Relaxed structures: amorphous Si66Al24B10 oxide

A learned potential made each cell by melting and quenching, and DFT then relaxed it at 0 K.

A cell of the glass, with its volume free (Al9B3O64Si23), relaxed in r2SCAN+rVV10:
99
Lattice="11.2534 0 0 0 11.2534 0 0 0 11.2534" pbc="T T T"
O 1.432 1.028 0.001
Si 2.53 4.106 0.084
Si 9.413 5.226 0.29
O 1.703 5.432 0.397
O 10.545 6.629 0.45
O 4.839 7.374 0.391
O 10.203 3.855 0.544
O 5.805 3.156 0.634
Al 6.586 1.654 0.791
O 1.715 8.317 0.816
O 8.336 9.817 0.772
Al 0.978 6.76 1.111
Si 2.065 1.541 1.379
O 2.333 3.137 1.388
O 8.245 5.081 1.37
O 8.214 1.941 1.632
O 3.459 0.853 1.754
Al 9.012 3.499 1.851
Si 5.114 7.645 1.95
O 6.255 8.782 2.184
Si 7.818 9.268 2.22
O 6.169 0.784 2.324
Si 2.213 8.571 2.32
O 0.959 1.261 2.553
O 5.484 6.218 2.603
O 3.757 8.191 2.638
O 8.663 7.964 2.723
O 1.221 7.238 2.939
Al 4.6 0.888 2.985
Al 7.879 0.856 3.035
O 1.905 9.93 3.072
O 8.124 10.433 3.257
O 9.588 3.796 3.445
B 0.29 0.829 3.577
O 6.452 3.983 3.746
O 10.191 0.99 3.841
Si 6.047 5.539 3.935
Si 8.613 7.297 4.185
O 10.044 6.407 4.265
O 3.688 0.245 4.43
O 7.385 6.304 4.387
O 7.658 1.702 4.512
O 5.045 2.035 4.505
Si 10.009 4.732 4.63
Al 0.532 7.511 4.569
O 10.815 8.93 4.685
Al 2.255 10.36 4.737
Si 6.558 2.788 4.841
O 0.814 0.298 4.855
O 0.347 4.545 4.951
O 4.926 5.635 5.091
O 2.017 8.543 5.235
B 4.14 1.282 5.292
O 8.469 8.337 5.438
Si 10.458 0.752 5.478
O 9.057 4.68 5.922
Si 9.767 9.207 5.862
O 9.595 10.797 6.072
O 2.586 5.15 6.156
O 6.798 3.327 6.333
O 10.594 2.019 6.353
Si 1.006 4.984 6.368
Si 4.043 5.808 6.419
O 0.51 6.649 6.351
O 3.794 1.54 6.508
O 3.138 10.185 6.611
O 3.905 7.424 6.704
Si 2.803 8.587 6.685
Si 8.037 4.133 7.092
O 10.361 8.636 7.277
O 0.418 4.235 7.606
O 4.674 5.039 7.671
Si 0.316 7.67 7.685
Al 3.683 0.321 7.761
O 7.272 5.396 7.781
Al 10.599 2.845 7.918
O 1.743 8.373 7.889
O 8.92 3.296 8.111
O 5.299 0.005 8.279
Si 5.905 5.436 8.662
O 2.512 0.816 8.881
O 0.016 6.86 9.031
O 0.062 1.833 9.097
O 5.509 6.941 9.11
O 7.594 10.183 9.413
Si 6.045 10.78 9.604
Si 1.51 1.717 9.759
O 6.083 4.425 9.902
O 2.1 3.234 10.038
O 9.066 5.824 10.056
Si 10.108 7.067 10.115
O 9.631 8.586 10.064
O 5.2 9.442 10.093
Si 5.652 7.92 10.37
Si 8.201 9.199 10.533
O 6.208 0.631 10.741
O 7.238 7.911 10.74
B 5.313 4.024 10.989
O 4.063 4.559 11.103

A cell of the glass, with its volume free (Al8B4O64Si23), relaxed in r2SCAN+rVV10:
99
Lattice="11.2319 0 0 0 11.2319 0 0 0 11.2319" pbc="T T T"
O 3.236 2.794 0.009
O 9.549 0.162 0.252
O 7.272 0.906 0.391
O 0.72 2.293 0.437
O 2.721 6.81 0.572
O 3.815 9.87 0.734
O 9.512 5.318 0.8
B 8.529 0.791 0.906
O 0.121 7.2 0.954
O 0.69 4.711 1.532
Si 3.661 3.108 1.567
Si 10.784 5.853 1.61
O 6.315 8.248 1.688
Si 0.846 3.136 1.811
O 4.136 4.624 1.84
Al 4.648 9.019 1.921
O 4.521 1.787 2.066
Al 3.179 6.077 2.073
O 8.81 1.3 2.181
O 2.387 0.2 2.535
O 2.298 2.952 2.47
O 10.985 2.617 2.872
O 3.871 7.758 2.863
O 7.008 3.211 3.007
O 1.514 9.023 3.012
O 11.01 11.147 2.961
Si 3.84 0.692 3.054
Si 10.173 1.271 3.134
Si 6.99 7.626 3.094
O 8.585 7.962 3.132
O 4.771 10.437 3.138
O 10.405 6.123 3.166
O 6.697 6.046 3.329
O 2.02 6.346 3.399
Si 1.266 10.594 3.371
O 7.109 0.079 3.679
Al 7.592 1.748 3.768
Si 2.41 7.86 3.773
Si 6.859 4.513 3.939
Si 9.717 7.254 4.055
O 6.337 8.659 4.165
Si 6.076 10.263 4.23
O 3.868 1.185 4.546
O 9.341 1.529 4.524
O 8.297 4.416 4.754
O 10.78 8.198 4.875
O 1.458 10.879 4.929
O 5.703 4.159 5.028
O 2.543 8.317 5.314
B 9.165 5.185 5.42
O 9.01 6.561 5.357
O 7.238 2.043 5.669
O 5.781 10.537 5.772
O 10.247 4.667 6.057
Al 2.07 9.802 6.116
Al 3.641 1.162 6.25
Al 8.898 1.647 6.271
Si 6.053 3.144 6.282
Si 10.694 8.198 6.502
O 3.633 10.524 6.633
O 4.839 2.256 6.801
B 4.954 10.095 6.758
O 9.762 0.355 7.013
O 0.522 2.756 7.041
O 0.47 9.528 7.023
O 9.382 8.966 7.081
O 2.261 1.252 7.254
Si 10.587 3.794 7.369
O 6.752 4.059 7.389
O 11.136 6.965 7.394
O 9.197 2.899 7.562
Si 10.223 10.246 7.686
B 1.464 2.134 7.846
O 5.453 9.467 7.822
Al 7.737 3.419 8.635
O 11.024 4.71 8.604
Si 11.022 6.306 8.892
O 6.954 2.025 9.201
O 1.512 2.423 9.186
O 10.391 10.136 9.287
O 3.426 9.611 9.431
Si 5.046 9.698 9.389
O 7.968 10.874 9.428
O 9.652 6.627 9.676
O 1.061 6.785 9.745
O 5.42 11.225 9.848
O 8.435 4.315 9.871
Si 6.863 0.693 10.018
O 5.802 8.64 10.281
Si 9.155 10.255 10.361
Si 8.709 5.665 10.65
O 2.201 0.354 10.691
Si 1.96 1.943 10.658
Si 2.702 10.065 10.822
O 1.451 9.073 11.044
O 7.386 6.432 11.075
O 8.596 8.979 11.123
Si 1.389 7.459 11.199
Al 7.106 8.094 11.22
